Relaxed surfaces of Ba6Bi3O2 (I4/mmm)

Miller indices refer to the conventional cell with roughly a = 5.4 Å, c = 28.7 Å. A slab's termination, or an adsorbate's site, needn't be the most stable one. Unless it was free, the lattice is the bulk crystal's, which may come from another functional.

A (001) slab with H added as an adsorbate (Ba6Bi3HO2), relaxed in RPBE with the first 6 atoms held:
12
Lattice="5.4633 0 0 0 5.4633 0 0 0 26.9485" pbc="T T F"
Ba 0 0 6.719
Bi 2.732 2.732 7.17
O 0 0 9.151
Ba 2.732 0 9.76
Ba 0 2.732 9.76
Bi 2.732 2.732 12.224
Ba 2.749 0 14.585
Ba 0.01 2.732 14.571
O 5.44 0 15.283
H 0.749 2.732 17.345
Bi 2.742 2.732 17.46
Ba 5.442 0 17.706

A (001) slab with H added as an adsorbate (Ba6Bi3HO2), relaxed in RPBE with the first 6 atoms held:
12
Lattice="5.4633 0 0 0 5.4633 0 0 0 26.9485" pbc="T T F"
Ba 0 0 6.719
Bi 2.732 2.732 7.17
O 0 0 9.151
Ba 2.732 0 9.76
Ba 0 2.732 9.76
Bi 2.732 2.732 12.224
Ba 2.732 0 14.506
Ba 0 2.732 14.506
O 0 0 15.205
Bi 2.732 2.732 17.218
Ba 0 0 17.593
H 2.732 2.732 19.061

A (001) slab with OH added as an adsorbate (Ba6Bi3HO3), relaxed in RPBE with the first 6 atoms held:
13
Lattice="5.4633 0 0 0 5.4633 0 0 0 26.9485" pbc="T T F"
Ba 0 0 6.719
Bi 2.732 2.732 7.17
O 0 0 9.151
Ba 2.732 0 9.76
Ba 0 2.732 9.76
Bi 2.732 2.732 12.224
Ba 2.732 0 14.532
Ba 5.462 2.734 14.685
O 5.454 0.004 15.228
Bi 2.729 2.73 17.441
O 5.456 2.729 17.583
Ba 5.456 5.461 17.662
H 0.008 2.727 18.559

A (001) slab (Ba6Bi3O2), relaxed in RPBE with the first 6 atoms held:
11
Lattice="5.4633 0 0 0 5.4633 0 0 0 26.9485" pbc="T T F"
Ba 0 0 6.719
Bi 2.732 2.732 7.17
O 0 0 9.151
Ba 2.732 0 9.76
Ba 0 2.732 9.76
Bi 2.732 2.732 12.224
Ba 2.733 0 14.693
Ba 5.462 2.732 14.692
O 0.001 0 15.303
Bi 2.729 2.732 17.281
Ba 5.463 0 17.735

A (001) slab with O added as an adsorbate (Ba6Bi3O3), relaxed in RPBE with the first 6 atoms held:
12
Lattice="5.4633 0 0 0 5.4633 0 0 0 26.9485" pbc="T T F"
Ba 0 0 6.719
Bi 2.732 2.732 7.17
O 0 0 9.151
Ba 2.732 0 9.76
Ba 0 2.732 9.76
Bi 2.732 2.732 12.224
Ba 2.667 0 14.579
Ba 5.44 2.732 14.832
O 0.152 0 15.292
O 5.142 2.732 17.378
Bi 2.903 2.732 17.454
Ba 0.019 0 17.764

A (001) slab with O added as an adsorbate (Ba6Bi3O3), relaxed in RPBE with the first 6 atoms held:
12
Lattice="5.4633 0 0 0 5.4633 0 0 0 26.9485" pbc="T T F"
Ba 0 0 6.719
Bi 2.732 2.732 7.17
O 0 0 9.151
Ba 2.732 0 9.76
Ba 0 2.732 9.76
Bi 2.732 2.732 12.224
Ba 2.732 5.462 14.614
Ba 0 2.729 14.88
O 0 5.462 15.285
O 0 2.731 17.387
Bi 2.732 2.73 17.48
Ba 0 5.461 17.784
